Relaxed structures: amorphous Sb11Si6Te65S18

A learned potential made each cell by melting and quenching, and DFT then relaxed it at 0 K.

A cell of the glass, with its volume free (S18Sb10Si6Te64), relaxed in r2SCAN+rVV10:
98
Lattice="14.965 0 0 0 14.965 0 0 0 14.965" pbc="T T T"
S 3.494 11.007 0.014
Te 3.63 1.416 0.168
S 9.971 8.824 0.207
Te 1.645 6.104 0.322
Si 1.535 11.548 0.425
Te 9.964 4.763 0.843
S 0.108 10.142 1.257
Te 8.089 12.368 1.269
Sb 3.985 13.8 1.322
Te 13.288 6.748 1.444
Te 6.255 8.456 1.443
Te 12.626 4.081 1.539
S 1.588 13.254 1.747
Te 0.998 3.975 2.052
S 11.103 14.504 2.172
Te 4.512 3.787 2.304
Te 7.242 3.169 2.362
Sb 10.93 12.087 2.833
S 14.26 1.029 3.052
Te 6.096 11.985 3.118
Te 10.05 6.232 3.32
Si 12.748 14.519 3.503
S 13.384 12.527 3.566
Te 5.348 14.671 3.73
Te 8.961 8.879 3.903
Te 14.145 7.227 4.009
Te 1.483 5.605 4.206
Te 2.448 9.582 4.216
Te 7.471 5.479 4.297
Te 4.021 2.602 4.813
Te 4.97 8.897 5.027
Te 2.057 12.234 5.032
Si 14.018 1.423 5.14
Te 9.73 13.044 5.284
S 12.261 0.29 5.478
Te 7.718 11.252 5.617
Te 8.681 2.564 5.91
Te 12.1 9.837 5.852
S 13.778 3.357 5.992
S 0.858 0.847 6.144
Te 4.977 4.887 6.183
Te 8.557 7.387 6.454
Te 0.642 7.699 7.113
Te 6.001 14.051 7.104
Sb 12.72 7.502 7.25
Te 13.489 11.902 7.209
Si 0.251 2.494 7.393
Te 3.009 12.241 7.548
Sb 10.396 4.088 7.611
Te 4.602 7.956 7.643
Te 4.292 1.206 7.742
S 1.903 3.829 7.667
Te 8.714 0.439 7.917
Sb 6.388 3.246 8.191
Te 8.579 9.835 8.267
Sb 0.777 5.574 9.013
Te 8.392 5.594 9.032
S 14.36 1.873 9.184
Te 5.867 9.938 9.177
Te 0.941 11.304 9.305
Te 0.063 14.276 9.339
Te 10.75 1.925 9.421
Te 12.002 11.279 9.448
S 4.739 4.265 9.838
Te 12.767 8.513 9.909
Te 8.689 12.949 9.986
Te 5.93 13.565 10.321
Te 3.437 0.654 10.605
Te 12.747 5.322 10.556
Te 3.022 6.484 10.588
S 7.203 1.928 10.837
Sb 9.761 7.964 10.874
Te 3.101 10.724 11.08
Te 12.941 13.92 11.227
Sb 8.98 3.551 11.508
Sb 5.117 2.824 11.791
Te 1.623 8.502 11.946
Te 1.427 3.5 12.081
S 10.179 10.28 12.067
Te 7.147 7.608 12.224
Te 12.834 1.443 12.437
Te 9.349 13.983 12.515
Te 11.012 6.037 12.613
Te 14.85 5.607 13.04
Te 6.472 13.807 13.12
Te 3.379 14.27 13.196
Te 7.233 5.129 13.499
S 13.165 8.978 13.535
S 0.378 11.98 13.592
Te 0.274 1.612 13.727
Si 11.244 9.901 13.84
Te 9.628 1.967 14.034
Te 4.246 5.459 14.189
Sb 7.779 9.8 14.447
Te 4.127 8.394 14.55
Si 13.915 10.733 14.524
Te 6.91 1.746 14.72
S 12.012 11.731 14.699

A cell of the glass, with its volume free (S18Sb12Si6Te66), relaxed in r2SCAN+rVV10:
102
Lattice="15.1411 0 0 0 15.1411 0 0 0 15.1411" pbc="T T T"
Te 13.717 6.48 0.075
Sb 7.872 6.678 0.142
Te 5.838 4.447 0.845
Te 6.269 8.805 1.338
Si 10.18 8.245 1.666
Te 1.641 14.685 1.762
Te 1.295 6.05 1.873
S 12.282 12.024 1.944
Te 5.554 12.288 1.887
Te 3.176 10.096 1.961
S 13.007 0.205 2.124
Te 6.099 15.082 2.084
S 9.293 6.373 2.193
S 13.534 3.84 2.527
S 12.167 8.483 2.452
S 9.327 10.025 2.498
S 10.374 2.384 2.767
Te 2.604 2.504 2.837
Si 11.365 10.405 2.97
Te 0.94 11.417 2.977
Te 6.929 2.758 3.312
Te 3.546 5.168 3.298
Si 11.544 0.758 3.531
Sb 14.913 0.322 3.849
Si 11.912 3.439 3.849
Si 12.216 12.839 3.923
Sb 13.97 5.804 3.975
S 10.531 14.158 4.199
Sb 4.73 1.205 4.375
Te 3.479 8.739 4.411
Te 7.025 6.206 4.497
Te 0.456 9.243 4.689
Te 5.677 12.098 4.684
Te 6.36 9.276 4.771
S 11.539 5.213 4.853
S 14.058 13.34 4.862
S 11.599 11.055 4.973
S 12.426 1.806 5.195
Te 7.728 0.893 5.405
Te 2.278 14.459 5.617
Te 0.331 4.371 5.869
Te 5.136 6.194 6.449
Te 4.37 3.472 6.736
Te 1.453 6.661 6.861
Sb 2.717 11.599 6.948
Sb 7.465 3 7.232
Te 9.159 7.099 7.249
Te 12.987 8.349 7.623
Te 9.047 9.851 7.587
Sb 2.039 1.404 7.658
Te 14.118 10.866 7.73
Te 5.258 12.447 7.801
Te 8.907 13.385 7.934
Te 10.202 2.459 7.953
S 14.773 1.042 8.063
S 3.081 9.369 8.323
Te 11.452 14.367 8.411
Te 7.032 6.219 8.732
Te 14.8 6.881 9.104
Sb 5.314 9.882 9.172
Te 1.281 12.851 9.235
Te 5.786 2.201 9.444
Te 12.663 12.222 9.707
Te 3.173 14.832 9.713
Te 1.556 3.801 9.803
Si 14.801 2.199 9.88
S 13.008 3.309 10.138
Te 10.9 6.981 10.102
Te 4.066 6.986 10.383
Te 9.467 9.967 10.388
Te 8.179 12.539 10.489
Te 9.447 3.143 10.551
Sb 2.123 10.574 11.232
S 4.518 11.011 11.241
Te 7.466 0.796 11.293
Sb 11.698 1.566 11.329
S 14.707 0.824 11.52
Te 8.551 6.757 11.731
Te 13.051 7.17 11.769
Te 3.185 2.614 12.254
Te 1.992 7.593 12.324
Te 5.448 5.567 12.378
Sb 1.75 0.15 12.473
Te 13.707 10.072 12.587
Te 5.492 14.279 12.638
Te 11.524 13.363 12.839
Te 14.668 4.563 13.475
Te 9.581 4.708 13.483
Te 10.544 10.792 13.702
Te 14.608 12.687 13.723
Te 2.173 11.794 13.816
Te 7.25 2.96 13.927
Te 6.194 9.749 13.874
Te 7.915 11.888 13.992
Te 11.831 2.134 14.139
Te 9.909 0.122 14.196
Te 4.689 1.164 14.361
Te 3.649 6.359 14.408
Te 0.088 8.766 14.633
S 10.025 8.192 14.706
Te 0.33 1.087 14.998
Sb 1.833 3.719 15.026

A cell of the glass, with its volume free (S18Sb10Si6Te64), relaxed in r2SCAN+rVV10:
98
Lattice="14.9417 0 0 0 14.9417 0 0 0 14.9417" pbc="T T T"
Te 11.555 8.91 0.072
Sb 9.639 2.254 0.176
Te 9.604 14.366 0.393
Te 4.495 4.791 0.515
Si 6.919 4.104 0.615
Te 3.813 0.623 0.674
Si 2.227 10.302 0.752
Sb 7.064 8.035 1.011
Te 1.241 1.136 1.515
S 1.163 5.313 1.482
S 8.649 9.588 2.021
S 2.344 12.003 2.073
Te 13.609 13.322 2.153
S 2.298 8.77 2.286
S 7.257 3.279 2.546
Te 12.433 4.901 2.489
Te 11.541 11.538 2.498
Te 6.289 12.387 2.615
Te 14.635 6.576 2.896
Te 8.695 14.608 3.032
Sb 4.803 3.173 3.154
Te 4.429 5.93 3.468
Si 2.113 10.472 3.535
Te 4.253 14.186 3.654
Te 13 1.633 3.948
Te 8.295 6.31 4.064
S 11.818 8.47 4.104
Te 10.292 1.884 4.209
Te 1.949 1.514 4.266
S 0.321 10.745 4.669
Te 13.651 14.049 4.945
Sb 10.822 12.554 5.134
Sb 10.933 6.367 5.157
S 3.488 10.396 5.161
S 9.176 10.51 5.34
Te 6.183 0.234 5.465
Sb 1.489 4.605 5.489
Si 10.974 9.478 5.802
Te 7.031 7.93 5.928
Te 5.616 3.087 6.076
Si 1.754 11.117 6.211
Te 4.917 6.077 6.312
S 12.241 11.022 6.536
Te 1.814 7.09 6.937
S 2.123 13.115 6.879
Te 9.343 4.09 7.031
Te 14.035 4.219 6.953
Te 13.993 7.456 7.054
S 10.641 7.851 7.146
Te 5.767 12.348 7.096
Te 2.786 2.532 7.157
Te 10.889 0.406 7.647
Te 14.823 1.538 7.635
Te 8.395 12.75 7.941
Te 5.207 9.729 8.104
S 1.144 10.269 8.058
Te 7.77 0.478 8.481
Te 7.67 5.565 8.759
Si 1.569 12.248 8.782
Te 11.15 3.235 9.024
S 14.734 13.221 9.47
Te 5.222 14.598 9.585
Te 13.783 6.981 9.814
Te 11.19 13.618 9.805
Te 1.79 4.969 10.249
Te 8.803 8.187 10.23
Te 14.081 1.852 10.308
Te 4.181 3.62 10.292
S 2.961 12.353 10.306
Te 11.364 5.816 10.371
Te 6.213 9.205 10.567
Sb 1.196 14.825 10.807
Te 7.966 3.791 10.894
Te 1.943 8.401 11.241
Te 13.673 10.924 11.31
Te 7.596 12.133 11.336
Te 9.898 10.552 11.546
Te 9.381 14.368 11.75
Te 5.841 5.261 11.891
Te 5.784 0.452 12.167
Te 12.509 8.625 12.45
Sb 1.397 10.959 12.425
Te 10.977 2.287 12.625
Te 0.529 4.186 12.604
Te 3.423 1.691 12.92
Te 3.267 7.358 13.428
Te 0.711 14.032 13.517
S 7.513 9.107 13.768
Te 12.927 13.87 13.996
S 7.35 2.548 14.137
Sb 0.504 6.469 14.322
Te 4.346 10.243 14.28
Te 13.05 1.929 14.432
S 0.429 10.129 14.644
Te 12.604 4.981 14.683
Sb 9.253 10.573 14.709
Te 8.582 5.871 14.901
Te 5.849 12.701 14.869

A cell of the glass, with its volume free (S18Sb12Si6Te66), relaxed in r2SCAN+rVV10:
102
Lattice="15.1805 0 0 0 15.1805 0 0 0 15.1805" pbc="T T T"
Te 14.137 1.591 0.127
S 4.488 8.62 0.307
S 1.426 1.215 0.456
S 9.523 7.129 0.72
Sb 10.958 13.893 0.687
Te 6.953 11.87 0.816
S 3.9 3.562 0.969
Te 0.68 13.129 1.152
Te 12.764 4.84 1.348
Sb 1.98 5.849 1.664
Si 13.369 7.25 1.736
Sb 11.023 9.814 1.774
Te 0.232 10.517 1.771
Te 9.983 2.01 1.971
Te 3.4 13.301 2.086
Te 6.043 0.666 2.175
Sb 7.641 7.584 2.364
S 0.156 7.413 2.515
Te 3.994 10.784 2.866
Sb 3.18 2.322 3.031
Te 12.123 12.2 3.029
Te 7.236 3.228 3.126
S 12.204 8.144 3.278
Te 0.872 3.997 3.499
Te 8.789 9.911 3.506
Te 12.951 1.276 3.585
Te 8.563 14.355 3.63
Sb 11.353 4.117 3.668
Te 8.707 5.739 4.26
Te 0.114 15.015 4.358
Te 4.874 3.997 4.603
Te 2.936 7.646 4.885
Te 5.759 7.179 5.129
Te 15.176 9.645 5.226
Te 10.514 12.986 5.234
Te 6.549 13.095 5.177
Te 3.95 11.031 5.713
Te 4.795 0.057 5.766
Te 13.165 5.506 5.796
Sb 8.037 1.277 5.895
Te 1.62 1.5 5.989
S 10.177 2.494 6.07
Te 2.164 5.36 6.213
Te 1.217 11.779 6.335
Sb 12.081 0.907 6.369
Te 6.544 9.471 6.561
Te 12.681 10.041 6.726
Te 9.474 8.27 6.914
Te 11.003 5.873 7.477
Te 13.735 2.933 7.617
Te 13.268 12.512 7.705
Te 8.69 14.291 7.795
Te 6.958 3.282 7.874
Te 4.8 1.545 8.213
Te 1.806 14.997 8.283
Te 3.68 5.961 8.614
Te 14.911 7.285 8.621
Te 3.629 8.67 8.69
Te 4.545 12.561 8.708
Te 14.36 0.511 9.07
Te 10.701 0.452 9.168
Sb 8.973 8.518 9.706
Te 6.734 11.139 9.708
Te 1.134 9.348 9.829
S 7.418 6.596 10.116
S 9.844 3.989 10.185
Te 11.574 7.664 10.243
Sb 8.179 2.147 10.268
Te 0.741 5.295 10.286
Te 13.853 11.945 10.436
Te 10.892 11.486 10.683
Te 3.278 11.638 11.066
Te 1.297 13.534 11.101
Si 8.416 5.151 11.302
Te 12.466 2.922 11.608
Te 7.454 12.941 11.697
S 6.951 3.733 11.836
Sb 12.117 14.068 11.923
Te 13.864 5.202 12.157
S 4.273 8.046 12.317
Te 11.371 9.447 12.466
Te 14.339 1.058 12.584
Te 3.149 2.861 12.566
S 9.64 5.9 12.894
Te 4.336 0.382 13.181
Te 9.915 0.335 13.39
S 7.542 8.826 13.45
Te 5.502 12.251 13.54
S 2.385 10.867 13.769
Si 5.685 7.864 13.892
Si 3.063 8.892 13.889
S 1.311 7.719 14.139
Si 8.319 6.954 14.168
Sb 15.055 9.713 14.23
Te 12.977 12.683 14.292
S 6.445 5.942 14.438
Te 6.561 1.064 14.644
Te 11.069 2.602 14.587
Te 9.413 11.768 14.811
Si 2.244 3.057 14.89
S 0.881 4.676 14.943
S 13.123 8.057 14.979

A cell of the glass, with its volume free (S18Sb10Si6Te64), relaxed in r2SCAN+rVV10:
98
Lattice="14.9544 0 0 0 14.9544 0 0 0 14.9544" pbc="T T T"
Te 14.475 3.614 0.254
Te 8.503 1.797 0.383
Te 11.74 3.752 0.549
Te 6.835 4.621 0.522
Te 10.986 0.564 0.774
Te 10.189 12.793 0.883
Te 4.463 8.001 0.952
Si 9.659 8.008 1.017
Te 0.205 5.903 1.643
Te 4.192 1.606 1.843
Te 6.15 12.24 1.987
Te 4.68 5.462 2.092
Te 1.862 0.173 2.312
S 9.213 6.425 2.378
Te 1.553 9.108 2.383
S 10.45 9.38 2.428
Te 2.143 12.235 2.445
Te 12.73 11.641 2.961
Te 6.284 9.203 3.214
Te 8.626 12.774 3.151
Te 7.665 2.632 3.38
Te 13.68 14.151 3.37
Si 10.205 7.724 3.788
Te 5.805 0.614 4.336
Te 14.482 9.766 4.253
Te 9.758 0.854 4.358
Te 0.32 5.166 4.36
Te 10.811 3.455 4.51
S 12.026 6.86 4.463
Te 2.584 3.612 4.984
Te 13.472 2.516 5.092
Te 3.136 6.941 5.153
Sb 2.015 11.386 5.245
Te 1.468 1.03 5.324
S 9.23 8.346 5.524
Te 5.519 8.451 5.711
Te 12.348 0.04 5.83
Te 3.848 13.723 5.906
Te 6.13 12.215 6.404
Te 5.383 2.488 6.589
S 11.944 10.078 6.562
S 9.832 12.688 6.623
Sb 11.533 7.647 6.802
Te 0.06 12.814 6.764
Te 7.304 6.513 6.98
Te 9.41 3.657 7.341
Te 14.611 7.739 7.335
Sb 8.59 14.709 7.42
Te 3.078 6.693 7.945
Te 1.521 1.689 8.132
Sb 0.051 5.031 8.093
Te 10.824 1.427 8.27
Sb 4.196 0.724 8.543
Te 5.372 5.137 8.55
Sb 13.272 10.33 8.619
Te 3.087 10.419 8.654
Si 9.885 12.043 8.67
S 12.652 4.635 8.767
S 9.082 10.057 8.929
Te 5.511 11.666 9.096
Te 1.454 12.717 9.239
S 11.806 12.272 9.502
S 8.567 13.404 9.608
Te 14.457 0.235 9.887
Te 8.243 4.11 9.95
S 12.093 8.56 9.977
Te 3.709 2.83 10.537
S 0.519 4.795 10.546
Si 10.208 9.311 10.579
Te 7.544 1.564 10.752
Si 13.37 4.55 10.774
S 9.09 7.654 11.409
Te 0.394 8.505 11.448
Te 3.08 7.917 11.493
S 12.634 2.734 11.636
Te 14.49 11.408 11.946
S 12.619 5.967 12.144
Te 12.805 14.015 12.055
Te 3.047 14.146 12.065
Sb 1.27 1.382 12.164
Te 5.605 10.738 12.222
S 10.291 10.489 12.378
Te 9.485 0.976 12.744
Sb 10.984 4.178 12.769
Te 6.224 5 12.826
Te 7.189 13.075 12.791
Sb 5.25 2.347 12.855
Si 9.607 8.646 13.23
Te 2.716 6.589 13.923
Sb 1.419 12.614 13.91
Te 14.344 0.145 14.091
Te 3.74 10.786 14.22
S 11.039 7.563 14.408
Te 2.82 2.774 14.456
Te 0.52 8.655 14.518
S 8.098 8.831 14.741
Te 13.66 11.016 14.672
Te 5.793 14.107 14.879

A cell of the glass, with its volume free (S18Sb12Si6Te66), relaxed in r2SCAN+rVV10:
102
Lattice="15.1225 0 0 0 15.1225 0 0 0 15.1225" pbc="T T T"
S 9.598 2.083 0.217
Te 3.885 10.537 0.234
Si 7.652 1.25 0.496
Te 1.344 14.193 0.538
Sb 10.419 14.921 0.62
Te 14.946 10.894 0.719
Te 3.28 1.044 0.895
S 8.05 14.4 1.2
Te 8.999 7.944 1.551
Te 1.693 3.196 1.656
S 6.459 2.455 1.754
Te 10.255 5.5 1.889
S 0.453 7.037 1.863
Te 10.953 11.663 1.892
Te 13.377 12.943 1.891
Te 7.256 11.21 2.483
Te 5 12.851 2.677
Te 12.411 2.642 3.011
Sb 2.254 8.395 3.02
Te 6.038 8.778 3.16
Te 11.305 0.114 3.35
Te 3.981 6.165 3.411
S 12.705 8.484 3.363
Te 0.122 0.986 3.635
Si 14.452 7.308 3.631
S 13.701 5.445 4.304
Sb 11.408 6.459 4.337
Te 6.429 14.669 4.302
Te 8.588 2.369 4.467
Te 10.499 10.704 4.614
Sb 6.652 4.458 4.746
Te 1.072 12.021 4.664
Te 2.386 14.93 4.7
Te 4.08 2.224 4.919
Sb 2.23 4.346 4.965
S 0.763 8.148 4.984
Te 4.453 10.064 5.16
Te 13.48 11.028 5.204
Te 9.408 13.082 5.444
Te 11.017 3.287 5.46
Te 8.099 6.829 5.458
Te 13.464 13.662 6.256
Te 0.202 1.894 6.426
Te 5.347 14.115 6.795
Te 2.37 11.752 7.076
Te 5.017 8.238 7.222
Te 6.183 4.224 7.525
Te 6.392 11.628 7.549
Sb 9.185 5.26 7.594
Te 13.649 3.654 7.653
Te 11.101 13.635 7.692
Te 2.552 4.905 7.766
Te 0.06 5.994 7.817
S 9.839 9.607 7.791
S 11.418 6.528 7.95
S 8.27 0.368 8.532
Te 2.668 9.135 8.498
Te 13.94 10.265 8.711
Sb 6.068 1.541 8.806
Si 10.167 7.876 9.002
Sb 0.078 13.254 9.035
Te 1.669 0.628 9.198
S 10.649 2.819 9.157
S 8.417 6.739 9.403
Sb 11.122 10.858 9.589
Te 7.969 12.326 9.876
Si 9.03 1.693 10.011
Te 3.084 7.085 10.524
S 7.359 2.83 10.579
Te 12.898 14.094 10.595
S 10.924 8.685 10.818
Te 5.376 14.212 10.784
Te 7.092 9.897 10.957
Sb 4.171 11.312 11.106
Si 11.268 2.757 11.195
S 13.388 2.768 11.345
Te 14.054 6.571 11.334
Te 14.968 10.136 11.316
Te 3.095 0.52 11.602
Te 4.325 3.39 11.643
Te 1.432 12.492 11.574
S 10.095 1.061 11.772
Te 5.733 6.047 11.974
S 10.794 4.515 12.296
Si 12.926 4.58 12.416
Te 12.304 11.811 12.468
Te 1.842 4.123 12.677
Te 2.942 8.95 12.656
Te 9.632 12.652 13.108
Te 14.879 0.035 13.628
Te 4.927 12.468 13.602
Sb 7.794 10.495 13.694
S 6.604 1.134 13.783
Te 14.424 7.507 13.913
Te 9.72 8.289 13.964
Te 5.191 8.05 14.149
Te 7.343 5.193 14.166
Sb 5.407 3.143 14.634
Te 13.813 4.467 14.779
Te 12.572 9.54 14.841
Te 13.117 1.694 14.964
Te 2.734 5.187 15.043
